Relaxed structures from a DFT study of Zr(cyclo[C(CH2)CHCHCHCH]) adsorbed on Si-terminated ZrSi2(021) (axes c < a < b)

They can include metastable forms and reference structures, such as a clean host or a free molecule. Learned potentials proposed many of the starting structures, and made any amorphous part.

A slab (C6H6Si36Zr19), relaxed in rev-vdW-DF2 with the first 30 atoms held:
67
Lattice="9.9472 0 0 -3.7619 9.2084 0 0 0 25" pbc="T T F"
Si 2.498 0.55 6
Si 4.559 3.619 6
Si 6.621 6.689 6
Si 7.399 1.712 6.352
Si -0.487 4.781 6.352
Si 1.575 7.851 6.352
Zr 9.669 0.187 7.045
Zr 1.783 3.256 7.045
Zr 3.845 6.326 7.045
Zr 4.782 1.242 7.301
Zr 6.844 4.311 7.301
Zr -1.041 7.381 7.301
Si -0.833 2.787 7.994
Si 1.229 5.856 7.994
Si 3.291 8.926 7.994
Si 2.007 0.879 8.345
Si 4.068 3.949 8.345
Si 6.13 7.018 8.345
Si 5.917 2.707 9.291
Si -1.969 5.777 9.291
Si 0.093 8.846 9.291
Si 8.756 0.8 9.642
Si 0.871 3.869 9.642
Si 2.932 6.939 9.642
Zr 3.141 2.345 10.335
Zr 5.202 5.414 10.335
Zr -2.683 8.484 10.335
Zr 6.14 0.33 10.591
Zr 8.202 3.4 10.591
Zr 0.316 6.469 10.591
Si 0.517 1.879 11.264
Si 2.579 4.949 11.264
Si 4.636 8.022 11.283
Si 5.395 3.062 11.671
Si -2.468 6.112 11.67
Si -0.433 9.195 11.672
Si 7.193 1.812 12.59
Si -0.634 4.881 12.61
Si 1.405 8.004 12.59
Si 2.241 2.949 12.96
Si 4.361 6.025 13.009
Si -3.564 9.032 13.011
Zr 6.645 4.458 13.641
Zr -1.252 7.51 13.643
Zr 4.527 1.414 13.678
Zr -0.461 2.439 13.773
Zr 1.691 5.644 13.773
Zr 3.739 8.625 13.865
Si 1.825 0.887 14.556
Si 3.995 4.115 14.552
Si 5.986 7.115 14.562
Si 7.015 1.965 14.936
Si 1.195 8.111 14.936
Si -0.636 4.879 15.12
Zr 1.785 3.262 15.781
C -0.914 5.065 17.041
H -1.87 4.616 17.342
H -0.894 6.122 17.341
C 0.265 4.302 17.555
H 1.876 5.859 17.625
H -0.515 2.207 17.708
C 1.585 4.816 17.737
C 0.326 2.893 17.782
C 1.661 2.551 18.147
C 2.44 3.741 18.12
H 2.014 1.557 18.413
H 3.498 3.824 18.36

A slab (C6H6Si36Zr19), relaxed in rev-vdW-DF2 with the first 30 atoms held:
67
Lattice="9.9472 0 0 -3.7619 9.2084 0 0 0 25" pbc="T T F"
Si 2.498 0.55 6
Si 4.559 3.619 6
Si 6.621 6.689 6
Si 7.399 1.712 6.352
Si -0.487 4.781 6.352
Si 1.575 7.851 6.352
Zr 9.669 0.187 7.045
Zr 1.783 3.256 7.045
Zr 3.845 6.326 7.045
Zr 4.782 1.242 7.301
Zr 6.844 4.311 7.301
Zr -1.041 7.381 7.301
Si -0.833 2.787 7.994
Si 1.229 5.856 7.994
Si 3.291 8.926 7.994
Si 2.007 0.879 8.345
Si 4.068 3.949 8.345
Si 6.13 7.018 8.345
Si 5.917 2.707 9.291
Si -1.969 5.777 9.291
Si 0.093 8.846 9.291
Si 8.756 0.8 9.642
Si 0.871 3.869 9.642
Si 2.932 6.939 9.642
Zr 3.141 2.345 10.335
Zr 5.202 5.414 10.335
Zr -2.683 8.484 10.335
Zr 6.14 0.33 10.591
Zr 8.202 3.4 10.591
Zr 0.316 6.469 10.591
Si 0.523 1.865 11.296
Si 2.573 4.94 11.261
Si 4.634 8.022 11.275
Si 5.391 3.058 11.674
Si -2.474 6.107 11.666
Si -0.436 9.196 11.667
Si 7.195 1.814 12.594
Si -0.627 4.867 12.586
Si 1.389 8.029 12.595
Si 2.226 3.055 12.893
Si 4.343 6.034 12.945
Si -3.567 9.02 13.029
Zr -1.245 7.47 13.642
Zr 4.476 1.453 13.698
Zr 6.651 4.46 13.664
Zr -0.469 2.419 13.794
Zr 1.692 5.692 13.769
Zr 3.725 8.624 13.842
Si 4.008 4.167 14.545
Si 5.894 7.054 14.539
Si 1.807 0.751 14.688
Si 6.978 1.952 14.935
Si 1.183 8.152 14.94
Si -0.721 4.951 14.964
Zr 1.816 3.26 15.701
C 1.513 0.13 16.558
H -3.252 8.893 16.641
H -1.494 8.597 16.858
C 1.624 1.41 17.321
H 3.841 1.688 17.528
H -0.509 2.08 17.459
C 2.837 2.097 17.635
C 0.547 2.306 17.592
C 2.509 3.403 18.1
C 1.097 3.535 18.072
H 3.217 4.163 18.422
H 0.53 4.41 18.382
